Relaxed structures: I4/mmm Y2BiO2(001) on Cm InGa3N4(010) [wurtzite (11-20)]

4 cells of Y2BiO2(001) on 1 of InGa3N4(010), with [1-10] along [001]; the film is strained by +4.1% and −2.2% in the plane and −0.4% along its normal. The learned potential PET-MAD placed the film on the substrate, for up to three pairs of terminations. DFT then relaxed up to 6 Å on each side of the interface, with the rest of the substrate held and the rest of the film rigid, and the same atoms of each slab alone.

The interface (8 Bi, 42 Ga, 14 In, 56 N, 16 O and 16 Y atoms), relaxed in r2SCAN+rVV10:
152
Lattice="5.6767 0 0 0.0513 10.6655 0 0 0 48" pbc="T T F"
N 0.993 0.773 6.588
In 2.765 5.261 6.74
N 0.87 6.091 6.745
N 2.895 3.227 6.8
N 2.797 8.745 6.929
Ga 1.182 2.551 7.042
Ga 2.637 10.587 7.011
Ga 1.158 7.874 7.092
In 5.63 0.019 8.262
Ga 5.699 5.362 8.329
N 3.924 6.105 8.29
N 3.65 0.702 8.404
Ga 3.817 2.658 8.379
N 0.016 3.348 8.391
Ga 3.828 8.039 8.399
N 5.69 8.57 8.457
Ga 2.792 0.013 10.045
N 1.018 0.766 9.972
N 2.871 3.216 10.035
In 2.882 5.346 9.989
N 0.857 5.998 10.012
Ga 0.97 2.702 10.058
Ga 0.977 7.957 10.068
N 2.851 8.668 10.052
In 0.002 0 11.651
N 3.672 0.67 11.651
Ga 3.78 2.625 11.651
N 5.662 3.346 11.651
Ga 5.674 5.354 11.651
N 3.914 6.117 11.651
Ga 3.816 8.043 11.651
N 0.043 8.541 11.651
Ga 2.81 0.021 13.282
N 1.05 0.784 13.282
Ga 0.952 2.711 13.282
N 2.856 3.208 13.282
In 2.866 5.333 13.282
N 0.859 6.002 13.282
Ga 0.968 7.957 13.282
N 2.85 8.679 13.282
In 0.002 0 14.914
N 3.672 0.67 14.914
Ga 3.78 2.625 14.914
N 5.662 3.346 14.914
Ga 5.674 5.354 14.914
N 3.914 6.117 14.914
Ga 3.816 8.043 14.914
N 0.043 8.541 14.914
Ga 2.81 0.021 16.546
N 1.05 0.784 16.546
Ga 0.952 2.711 16.546
N 2.856 3.208 16.546
In 2.866 5.333 16.546
N 0.859 6.002 16.546
Ga 0.968 7.957 16.546
N 2.85 8.679 16.546
In 0.002 0 18.178
N 3.672 0.67 18.178
Ga 3.78 2.625 18.178
N 5.662 3.346 18.178
Ga 5.674 5.354 18.178
N 3.914 6.117 18.178
Ga 3.816 8.043 18.178
N 0.043 8.541 18.178
Ga 2.81 0.021 19.809
N 1.05 0.784 19.809
Ga 0.952 2.711 19.809
N 2.856 3.208 19.809
In 2.866 5.333 19.809
N 0.859 6.002 19.809
Ga 0.968 7.957 19.809
N 2.85 8.679 19.809
In 0.002 0 21.441
N 3.672 0.67 21.441
Ga 3.78 2.625 21.441
N 5.662 3.346 21.441
Ga 5.674 5.354 21.441
N 3.914 6.117 21.441
Ga 3.816 8.043 21.441
N 0.043 8.541 21.441
Ga 2.81 0.021 23.073
N 1.05 0.784 23.073
Ga 0.952 2.711 23.073
N 2.856 3.208 23.073
In 2.866 5.333 23.073
N 0.859 6.002 23.073
Ga 0.968 7.957 23.073
N 2.85 8.679 23.073
Ga 3.802 2.628 24.634
Ga 3.847 8.023 24.625
N 3.688 0.677 24.696
N 5.669 3.343 24.688
Ga 5.69 5.357 24.727
N 0.058 8.546 24.685
In 0.026 0.008 24.763
N 3.906 6.097 24.757
Ga 0.969 2.695 26.312
N 2.841 3.245 26.264
N 0.895 6.019 26.32
Ga 1.016 7.964 26.31
N 2.877 8.695 26.277
Ga 2.845 0.038 26.353
N 1.076 0.773 26.392
In 2.91 5.359 26.491
Ga 4.005 2.473 27.531
Ga 4.081 7.931 27.54
N 5.619 3.364 27.884
N 0.093 8.622 27.896
N 3.756 0.68 27.968
Ga 0.246 5.414 28.137
N 3.968 6.171 28.162
In 0.293 0.131 28.306
Y 3.093 0.223 30.18
Y 0.345 2.862 30.181
Y 3.123 5.556 30.217
Y 0.352 8.113 30.179
O 4.55 1.538 31.228
O 4.564 4.177 31.203
O 1.778 9.471 31.238
O 4.578 9.492 31.17
O 1.761 1.537 31.32
O 1.753 4.154 31.285
O 1.772 6.855 31.334
O 4.579 6.851 31.288
Y 0.288 0.163 32.269
Y 0.315 5.494 32.342
Y 3.178 2.858 32.386
Y 3.194 8.202 32.383
Bi 3.142 0.18 34.61
Bi 0.316 2.846 34.61
Bi 3.167 5.513 34.61
Bi 0.342 8.179 34.61
Y 0.297 0.179 36.809
Y 3.149 2.845 36.809
Y 0.323 5.511 36.809
Y 3.174 8.178 36.809
O 1.727 1.512 37.88
O 4.565 1.512 37.89
O 1.739 4.179 37.89
O 4.578 4.178 37.88
O 1.752 6.845 37.88
O 4.591 6.845 37.89
O 1.765 9.511 37.89
O 4.604 9.511 37.88
Y 3.141 0.179 38.985
Y 0.315 2.846 38.985
Y 3.166 5.512 38.985
Y 0.341 8.178 38.985
Bi 0.294 0.184 41.452
Bi 3.145 2.851 41.452
Bi 0.319 5.517 41.452
Bi 3.171 8.184 41.452

The strained slab of I4/mmm Y2BiO2(001) alone (8 Bi, 16 O and 16 Y atoms), relaxed in r2SCAN+rVV10:
40
Lattice="5.6767 0 0 0.0513 10.6655 0 0 0 25.6" pbc="T T F"
Y 3.122 0.184 7.27
Y 0.296 2.851 7.27
Y 3.147 5.517 7.27
Y 0.322 8.184 7.27
O 1.709 1.518 8.22
O 4.546 1.517 8.209
O 1.721 4.183 8.209
O 4.56 4.184 8.22
O 4.572 6.85 8.209
O 1.735 6.85 8.22
O 1.746 9.516 8.209
O 4.586 9.517 8.22
Y 0.283 0.184 9.436
Y 3.134 2.85 9.436
Y 0.309 5.517 9.436
Y 3.16 8.183 9.436
Bi 3.116 0.183 11.488
Bi 0.29 2.85 11.488
Bi 3.141 5.516 11.488
Bi 0.316 8.182 11.488
Y 0.271 0.182 13.687
Y 3.122 2.848 13.687
Y 0.297 5.515 13.687
Y 3.148 8.181 13.687
O 1.701 1.515 14.758
O 4.539 1.516 14.768
O 1.713 4.182 14.768
O 4.552 4.181 14.758
O 1.726 6.848 14.758
O 4.564 6.848 14.768
O 1.739 9.515 14.768
O 4.577 9.514 14.758
Y 3.114 0.182 15.863
Y 0.289 2.849 15.863
Y 3.14 5.515 15.863
Y 0.315 8.182 15.863
Bi 0.268 0.188 18.33
Bi 3.119 2.854 18.33
Bi 0.293 5.52 18.33
Bi 3.144 8.187 18.33
